Relaxed structures from a DFT study of randomly placed Mo vacancies in Al8Mo3 (C2/m); 6.1 per 100 lattice sites, or 22% of the Mo sites

They can include metastable forms, forms that only their symmetry keeps from distorting, and reference structures, such as a clean host or a free molecule. Many lattices were held, and may come from another functional. Learned potentials proposed many of the starting structures, and made any amorphous part.

A periodic cell (144 Al and 42 Mo atoms), relaxed in PBEsol with the lattice free:
186
Lattice="-2.6492 -8.8545 -9.8791 -13.8657 5.3163 0.0839 1.9669 10.6229 -9.9041" pbc="T T T"
Mo -9.953 5.347 -19.657
Mo -14.536 7.077 -19.682
Al -12.561 5.322 -18.791
Al -5.997 5.226 -18.125
Al -1.411 3.566 -18.025
Al -10.702 7.29 -17.829
Al -8.774 5.348 -17.066
Al -4.126 -0.024 -17.023
Al -4.091 3.537 -16.982
Al -13.363 7.132 -16.996
Al -13.303 3.459 -16.927
Mo -2.183 1.732 -16.441
Mo -6.85 3.534 -16.417
Mo -11.437 5.339 -16.392
Mo -2.224 5.326 -16.388
Mo -6.832 7.124 -16.429
Al -5.01 1.705 -15.252
Al -9.557 3.575 -15.253
Al -5.013 5.336 -15.255
Al -0.504 3.521 -15.217
Al -14.165 5.332 -15.234
Al -9.577 7.093 -15.184
Al -2.795 -0.033 -14.502
Al -7.545 1.733 -14.497
Al -12.108 3.532 -14.461
Al -7.534 5.349 -14.484
Al -2.821 7.092 -14.454
Al -3.01 3.501 -14.423
Al -12.144 7.097 -14.396
Al -7.624 8.865 -14.435
Al -12.177 10.591 -14.337
Mo -1.067 1.732 -13.312
Mo -10.348 1.776 -13.32
Mo -14.935 3.519 -13.301
Mo -5.664 3.494 -13.336
Mo -10.317 5.274 -13.3
Mo -1.097 5.285 -13.284
Mo -5.776 -3.499 -13.21
Mo -10.388 -1.707 -13.159
Mo -15.005 0.027 -13.164
Mo -10.359 8.818 -13.18
Al -13.039 1.79 -12.752
Al -8.351 3.506 -12.768
Al -3.886 -1.68 -12.692
Al -3.839 1.641 -12.713
Al -13.035 5.248 -12.665
Al -3.84 5.341 -12.686
Al 0.773 7.071 -12.691
Al -3.858 -5.255 -12.571
Al -8.546 0.061 -12.623
Al -13.021 8.808 -12.572
Al -3.823 8.809 -12.598
Al -8.429 -3.48 -12.507
Al -13.075 -1.694 -12.502
Al -8.55 7.026 -12.525
Al -8.444 10.582 -12.542
Al -6.486 8.656 -11.764
Al -6.524 -1.455 -11.69
Al -1.876 -0.061 -11.683
Al -6.535 1.59 -11.705
Al -1.934 3.49 -11.699
Al -6.496 5.288 -11.724
Al -1.907 7.046 -11.651
Al -1.92 -3.454 -11.638
Al -6.574 -5.384 -11.513
Al -11.156 -3.507 -11.521
Al -15.788 -1.735 -11.527
Al -11.132 0.232 -11.453
Al -11.159 3.535 -11.495
Al -11.152 6.876 -11.487
Al -11.182 10.683 -11.454
Al -11.199 14.021 -11.427
Al -4.559 3.461 -10.875
Al -4.532 -7.068 -10.752
Al -4.612 -3.447 -10.776
Al -9.067 5.119 -10.763
Al 0.046 5.254 -10.784
Al 0.015 8.84 -10.795
Al -4.611 10.605 -10.78
Al -9.213 -5.312 -10.729
Al -13.816 -3.518 -10.682
Al -9.225 -1.68 -10.714
Al -4.504 0.03 -10.689
Al -13.8 0.141 -10.684
Al -9.063 1.932 -10.748
Al -13.727 3.51 -10.704
Al -13.784 7.04 -10.723
Al -4.552 7.005 -10.708
Al -9.186 8.805 -10.716
Al -9.136 12.356 -10.692
Mo -2.653 -5.256 -9.869
Mo -7.268 -3.472 -9.886
Mo -2.618 1.75 -9.931
Mo -2.635 5.257 -9.903
Mo -7.232 7.043 -9.903
Mo -2.648 8.844 -9.912
Mo -11.909 -1.697 -9.808
Mo -2.677 -1.744 -9.817
Mo -11.896 8.762 -9.792
Mo -7.26 10.523 -9.836
Al -0.791 -0.021 -9.066
Al -5.325 -5.264 -8.973
Al -9.946 -3.507 -8.959
Al -14.599 -1.692 -8.98
Al -5.37 -1.738 -8.955
Al -10.03 0.192 -8.951
Al -5.438 1.822 -8.993
Al -0.686 3.453 -8.977
Al -5.399 5.18 -9.024
Al -9.964 6.951 -9.047
Al -0.754 7.046 -8.999
Al -5.346 8.823 -9.018
Al -0.679 10.603 -8.993
Al -5.426 12.395 -8.968
Al -10.149 3.601 -8.862
Al -9.961 10.546 -8.931
Al -14.585 1.876 -8.812
Al -3.332 10.731 -8.259
Al -7.991 -1.559 -8.233
Al -8.034 1.853 -8.203
Al -3.379 7.042 -8.155
Al 1.307 8.691 -8.247
Al -3.353 -3.5 -8.064
Al -3.425 0.06 -8.08
Al -3.405 3.479 -8.13
Al -8.057 5.288 -8.106
Al -12.548 10.681 -8.134
Al -12.643 0.066 -7.993
Al -8.084 12.235 -8.001
Al -12.615 3.838 -7.852
Al -12.626 6.754 -7.944
Al -8.1 8.689 -7.89
Al -10.611 -1.7 -7.183
Al -1.476 5.263 -7.171
Al -6.04 7.048 -7.242
Al -6.045 10.554 -7.194
Al -6.137 -3.5 -7.105
Al -1.452 1.708 -7.065
Al -10.779 8.672 -7.104
Al -1.467 -1.647 -7.045
Al -15.307 -0.029 -7.004
Al -6.141 0.064 -7.046
Al -6.162 3.541 -6.986
Al -10.802 1.837 -6.939
Al -10.472 5.513 -6.903
Mo -4.231 -1.739 -6.46
Mo 0.419 3.509 -6.529
Mo -4.222 5.301 -6.51
Mo 0.408 7.044 -6.534
Mo -4.167 8.843 -6.541
Mo -8.849 0.045 -6.437
Mo -13.492 1.827 -6.356
Mo -4.257 1.794 -6.408
Mo -8.84 3.55 -6.392
Al -2.371 7.053 -5.368
Al -2.282 -3.512 -5.342
Al -7.029 -1.774 -5.301
Al -2.512 0.033 -5.269
Al -7.036 1.787 -5.264
Al -2.394 3.565 -5.329
Al -7.052 5.373 -5.251
Al -6.887 8.772 -5.312
Al -11.723 10.532 -5.31
Al -11.62 -0.011 -5.222
Al -11.598 3.587 -5.185
Al -11.783 7.053 -5.185
Al -4.919 7.058 -4.552
Al -5 -0.023 -4.476
Al -0.377 1.819 -4.477
Al -4.943 3.622 -4.471
Al -0.358 5.301 -4.549
Al -9.508 8.763 -4.55
Al -9.583 1.774 -4.429
Al -14.134 3.605 -4.423
Al -9.581 5.339 -4.372
Mo -3.112 -1.74 -3.329
Mo -7.719 -0.013 -3.304
Mo -12.318 1.757 -3.271
Mo -3.076 1.802 -3.345
Mo -7.73 3.577 -3.294
Mo -12.34 5.304 -3.22
Al -5.841 1.795 -2.772
Al -1.17 -0.005 -2.73
Al -10.434 3.54 -2.617
Al -3.927 0.142 -1.627
Al -8.504 1.768 -1.649

A periodic cell (144 Al and 42 Mo atoms), relaxed in PBEsol with the lattice free:
186
Lattice="-7.262 -7.0448 -9.8594 -9.2627 10.5853 0.0672 6.6076 8.8122 -9.9665" pbc="T T T"
Al -3.339 5.205 -18.908
Al -8.072 10.606 -18.873
Al -5.996 8.96 -18.204
Al -1.43 3.359 -17.91
Al -10.717 10.66 -17.75
Al -4.153 7.05 -17.113
Al -8.696 8.811 -17.124
Al -8.603 12.438 -17.004
Al -4.037 3.463 -16.926
Mo -6.822 7.07 -16.482
Mo -2.232 5.319 -16.385
Mo -6.838 10.56 -16.395
Mo -6.836 3.583 -16.315
Al -5.002 5.359 -15.266
Al -0.415 7.074 -15.264
Al -5.018 8.791 -15.285
Al -5.005 12.378 -15.255
Al -5.072 1.748 -15.167
Al -0.559 3.441 -15.235
Al -9.664 7.08 -15.177
Al -9.55 10.603 -15.214
Al -2.901 0.055 -14.458
Al -2.832 7.147 -14.494
Al -7.549 8.739 -14.458
Al -2.94 10.519 -14.502
Al -7.532 1.785 -14.407
Al 1.664 5.249 -14.412
Al -7.539 5.416 -14.421
Al -12.224 7.021 -14.362
Al -7.534 12.375 -14.422
Al -3.003 3.608 -14.339
Mo -1.116 1.745 -13.255
Mo -1.069 5.303 -13.29
Mo -10.362 8.843 -13.286
Mo -5.698 10.601 -13.301
Mo -5.746 0.016 -13.247
Mo -5.706 3.597 -13.242
Mo -10.386 5.287 -13.202
Mo -5.754 14.062 -13.227
Al 0.75 10.416 -12.898
Al -3.787 12.336 -12.778
Al -3.819 -1.738 -12.71
Al 0.829 7.169 -12.74
Al -4.041 8.662 -12.681
Al -8.424 10.575 -12.698
Al -8.464 0.008 -12.603
Al -3.81 1.762 -12.609
Al 0.823 3.484 -12.62
Al -8.403 3.601 -12.605
Al -3.802 5.441 -12.596
Al -3.823 15.802 -12.565
Al -13.074 5.289 -12.493
Al -8.552 7.096 -12.517
Al -6.464 5.561 -11.773
Al -1.849 7.297 -11.841
Al -1.868 10.421 -11.824
Al -6.553 1.795 -11.66
Al -11.126 3.242 -11.676
Al 2.728 5.297 -11.677
Al -6.532 8.785 -11.693
Al 2.689 8.951 -11.665
Al -6.549 -1.774 -11.629
Al -1.914 -0.055 -11.597
Al -1.908 3.56 -11.609
Al -11.164 7.119 -11.566
Al -6.518 12.171 -11.47
Al -1.92 13.905 -11.524
Al 4.686 7.086 -10.865
Al 0.113 12.163 -10.889
Al -4.516 -3.494 -10.787
Al -4.552 -0.022 -10.75
Al 0.05 1.692 -10.79
Al -4.562 3.596 -10.783
Al 0.063 5.364 -10.827
Al -4.395 10.639 -10.834
Al -9.228 -1.781 -10.748
Al -9.078 1.779 -10.714
Al -13.748 3.447 -10.723
Al -9.213 5.267 -10.742
Al -9.16 8.928 -10.703
Al 0.13 8.954 -10.713
Al -4.588 14.009 -10.747
Al -4.534 7.12 -10.634
Mo -7.246 -3.559 -9.863
Mo -7.243 0.001 -9.872
Mo 1.966 3.502 -9.886
Mo -7.23 3.589 -9.932
Mo -11.869 5.27 -9.891
Mo -2.632 5.401 -9.887
Mo 1.989 7.084 -9.917
Mo -2.634 8.817 -9.9
Mo -2.685 15.845 -9.885
Mo -2.656 19.39 -9.895
Mo -2.682 -1.798 -9.753
Mo -2.676 1.742 -9.848
Mo -7.307 7.095 -9.836
Al 3.881 8.888 -9.112
Al -5.446 8.989 -9.084
Al -0.69 14.011 -9.062
Al -5.353 -1.824 -8.983
Al -9.972 0.017 -8.978
Al -5.322 1.776 -8.993
Al -10.029 3.488 -8.988
Al -0.699 3.538 -9.029
Al -14.583 5.3 -9.009
Al -5.355 5.347 -8.973
Al -9.964 7.075 -8.989
Al -0.712 7.121 -9.022
Al -0.902 10.674 -8.995
Al -5.33 15.911 -9.022
Al -10.107 10.583 -8.872
Al -5.365 12.227 -8.916
Al 1.258 12.184 -8.3
Al -8.023 1.802 -8.158
Al -3.363 3.587 -8.157
Al -7.96 8.993 -8.165
Al 1.292 9.01 -8.221
Al -7.981 -1.8 -8.109
Al -8.003 5.289 -8.124
Al 1.3 5.326 -8.131
Al -7.981 12.198 -8.127
Al -3.433 14.122 -8.079
Al -12.632 3.57 -8.044
Al -3.462 7.318 -7.971
Al -3.441 10.458 -8.001
Al -3.459 -0.161 -7.931
Al -12.711 6.93 -7.813
Al -1.487 1.808 -7.167
Al -10.643 5.327 -7.163
Al -1.459 5.336 -7.22
Al 3.171 7.149 -7.177
Al -6.086 -3.636 -7.063
Al -6.108 0.005 -7.121
Al -6.091 3.553 -7.15
Al -6.107 7.13 -7.136
Al -10.67 8.728 -7.096
Al -1.38 8.849 -7.103
Al -1.508 12.369 -7.073
Al -6.119 14.099 -7.137
Al -10.734 1.762 -7.043
Al -6.04 10.462 -6.95
Mo 0.455 3.529 -6.564
Mo -8.807 0.003 -6.52
Mo -4.179 1.814 -6.541
Mo -8.832 3.533 -6.486
Mo -4.185 5.35 -6.52
Mo -8.75 7.077 -6.482
Mo 0.455 7.1 -6.525
Mo -4.227 12.33 -6.45
Mo -8.876 10.561 -6.407
Al -6.994 1.792 -5.382
Al -2.355 3.578 -5.373
Al 2.177 5.327 -5.378
Al -2.218 0.055 -5.346
Al -6.989 5.277 -5.318
Al -2.33 6.988 -5.331
Al -2.345 10.629 -5.29
Al -7.021 12.374 -5.317
Al -11.631 6.948 -5.236
Al -7.104 8.768 -5.225
Al -4.721 -0.076 -4.694
Al -0.292 1.813 -4.554
Al -0.315 5.273 -4.569
Al -4.927 3.571 -4.522
Al -9.528 5.331 -4.515
Al -4.968 6.91 -4.513
Al -9.629 8.741 -4.464
Al -4.996 10.679 -4.485
Mo -3.038 1.751 -3.451
Mo -3.052 -1.778 -3.41
Mo -7.704 3.504 -3.389
Mo 1.546 3.543 -3.417
Mo -3.101 5.308 -3.343
Mo -7.763 6.988 -3.284
Mo -7.744 10.571 -3.323
Al -1.149 -0.001 -2.76
Al -1.184 3.534 -2.761
Al -5.909 8.776 -2.831
Al -5.791 5.25 -2.62
Al 0.772 1.753 -1.771
Al -3.875 7.307 -1.814
Al -3.929 3.356 -1.698
Al -8.503 8.803 -1.657
Al -1.838 1.766 -0.928
Al -6.56 7.056 -0.85
Mo -4.597 5.28 -0.034

A periodic cell (144 Al and 42 Mo atoms), relaxed in PBEsol with the lattice free:
186
Lattice="-2.6222 -8.7474 -9.9241 -13.8879 5.2612 0.1191 6.6279 8.7675 -10.0272" pbc="T T T"
Al -3.303 1.851 -18.997
Al 3.256 1.735 -18.188
Al -6.011 5.095 -18.133
Al 0.557 1.797 -17.22
Al -8.729 5.214 -17.088
Al -4.055 0.028 -17.044
Al -8.755 1.661 -16.916
Al -4.11 3.49 -16.946
Mo 2.45 -0.049 -16.574
Mo -2.124 1.804 -16.562
Mo 2.463 3.557 -16.578
Mo -2.203 5.303 -16.473
Mo -6.817 7.027 -16.477
Mo -6.854 3.452 -16.394
Al -0.248 -0.002 -15.411
Al -0.35 3.521 -15.365
Al -0.294 -3.541 -15.321
Al -5.036 1.684 -15.253
Al -9.621 3.502 -15.271
Al -4.986 5.341 -15.288
Al -9.631 6.991 -15.3
Al 1.718 -1.792 -14.554
Al -2.729 0.002 -14.61
Al 1.727 1.763 -14.596
Al 1.736 5.31 -14.573
Al -7.453 -1.662 -14.51
Al -7.57 1.6 -14.476
Al -2.915 3.52 -14.508
Al -7.546 5.313 -14.481
Al -2.868 7.05 -14.513
Al -7.671 8.7 -14.523
Mo 3.567 3.54 -13.465
Mo -1.037 -1.763 -13.419
Mo -1.034 1.745 -13.439
Mo -5.666 3.504 -13.389
Mo -1.078 5.32 -13.367
Mo -1.101 -5.278 -13.294
Mo -5.676 -3.48 -13.348
Mo -10.348 1.71 -13.282
Mo -10.327 5.242 -13.305
Mo -5.731 7.058 -13.288
Mo -10.403 -1.771 -13.174
Al 5.371 5.311 -12.937
Al -3.871 -1.612 -12.786
Al 0.869 -0.01 -12.789
Al -3.814 1.655 -12.778
Al -8.414 3.473 -12.81
Al 0.836 3.534 -12.806
Al -3.803 8.892 -12.832
Al -3.778 5.323 -12.74
Al 0.819 7.002 -12.688
Al -3.803 -5.191 -12.619
Al -13.064 1.761 -12.571
Al -8.391 7.027 -12.601
Al -8.553 -0.015 -12.521
Al -6.493 -1.613 -11.76
Al -1.891 -0.012 -11.784
Al -6.487 1.639 -11.829
Al 2.804 1.778 -11.82
Al -1.883 3.509 -11.812
Al -6.397 9.09 -11.763
Al -1.907 -3.409 -11.684
Al 2.766 5.24 -11.74
Al -6.45 11.937 -11.693
Al -1.909 -7.026 -11.62
Al -11.11 3.488 -11.622
Al -6.525 5.107 -11.634
Al -1.935 7.143 -11.607
Al -6.535 -5.04 -11.528
Al -11.142 0.034 -11.529
Al 0.139 1.761 -10.982
Al -4.463 3.49 -10.982
Al 0.115 -1.696 -10.855
Al 0.083 5.227 -10.873
Al -4.613 7.024 -10.856
Al 0.093 8.808 -10.864
Al -4.566 -6.982 -10.773
Al -9.118 -5.155 -10.785
Al -4.495 -3.371 -10.824
Al -9.106 5.16 -10.824
Al 4.724 6.859 -10.847
Al -9.041 8.903 -10.831
Al -9.164 -1.843 -10.717
Al -13.838 0.035 -10.678
Al -4.535 0.04 -10.695
Al -9.095 1.884 -10.713
Al -4.321 10.554 -10.74
Mo -2.616 1.778 -10.069
Mo -7.181 7.048 -10.062
Mo 1.998 3.464 -10.017
Mo -7.232 -6.958 -9.876
Mo -2.625 -5.22 -9.902
Mo -7.281 0.04 -9.857
Mo -2.6 5.215 -9.93
Mo -11.853 5.304 -9.916
Mo 1.964 6.957 -9.933
Mo -7.287 13.917 -9.902
Mo -11.946 -1.795 -9.816
Mo -2.621 -1.631 -9.839
Mo -11.93 1.814 -9.761
Al -0.705 0.148 -9.151
Al -5.549 1.997 -9.202
Al -9.898 7.038 -9.206
Al -0.708 3.39 -9.144
Al -5.277 5.127 -9.066
Al -0.664 6.962 -9.056
Al 3.926 8.696 -9.098
Al -5.394 8.891 -9.06
Al -5.318 -5.15 -9.011
Al -0.702 -3.405 -9.018
Al -5.399 -1.71 -8.975
Al -9.986 0.035 -9.023
Al 3.822 5.133 -9.03
Al -5.424 12.105 -8.955
Al -10.044 -3.518 -8.896
Al -14.596 -1.792 -8.913
Al -10.021 3.579 -8.884
Al -3.318 7.15 -8.359
Al -3.335 10.532 -8.266
Al -7.979 -5.062 -8.227
Al 1.238 8.753 -8.234
Al -7.992 12.031 -8.192
Al -3.372 -3.421 -8.149
Al 1.308 1.745 -8.134
Al 1.233 4.972 -8.051
Al -7.942 5.389 -8.11
Al -7.948 8.653 -8.092
Al -8.035 -1.635 -8.016
Al -12.622 0.026 -8.046
Al -3.341 0.339 -8.038
Al -8.03 1.747 -7.98
Al -3.338 3.252 -8.028
Al -12.643 3.808 -7.941
Al -1.477 5.184 -7.258
Al 3.146 6.941 -7.256
Al -5.942 6.994 -7.277
Al -1.475 -5.237 -7.221
Al -1.478 -1.569 -7.208
Al -5.912 0.238 -7.192
Al -10.738 -1.689 -7.057
Al -10.763 1.785 -7.068
Al -10.476 5.562 -7.095
Al -10.482 8.465 -7.063
Al -6.078 -3.436 -7.028
Al -1.016 1.766 -6.991
Al -6.078 3.478 -7.017
Mo -4.116 5.25 -6.597
Mo 0.473 6.936 -6.613
Mo -4.13 8.733 -6.564
Mo -4.162 -1.626 -6.545
Mo -13.482 1.856 -6.466
Mo -8.877 3.619 -6.456
Mo -8.883 10.413 -6.445
Al -2.312 -3.425 -5.428
Al -7.066 5.435 -5.362
Al -2.312 6.938 -5.446
Al -6.975 -1.672 -5.289
Al -2.524 0.15 -5.289
Al -7.043 1.708 -5.3
Al -2.474 3.418 -5.32
Al -11.596 3.553 -5.274
Al -7.111 8.561 -5.31
Al -11.82 0.152 -5.156
Al -11.911 6.972 -5.228
Al -0.247 -1.643 -4.633
Al -9.448 1.714 -4.617
Al -0.261 5.261 -4.561
Al -4.935 3.524 -4.533
Al -4.967 -0.007 -4.448
Al -9.586 5.305 -4.429
Al -9.607 8.709 -4.405
Al -0.427 1.704 -4.32
Mo -3.107 -1.732 -3.384
Mo -7.675 3.524 -3.423
Mo -7.687 0.024 -3.32
Mo -3.1 1.787 -3.277
Mo -12.376 5.222 -3.23
Al -10.48 3.352 -2.807
Al -5.8 5.313 -2.83
Al -5.765 1.803 -2.703
Al -1.173 -0.119 -2.624
Al -10.449 6.969 -2.571
Al -3.887 -0.03 -1.665
Al -8.525 1.818 -1.614
Al -8.568 5.075 -1.59
Al -11.26 5.107 -0.78
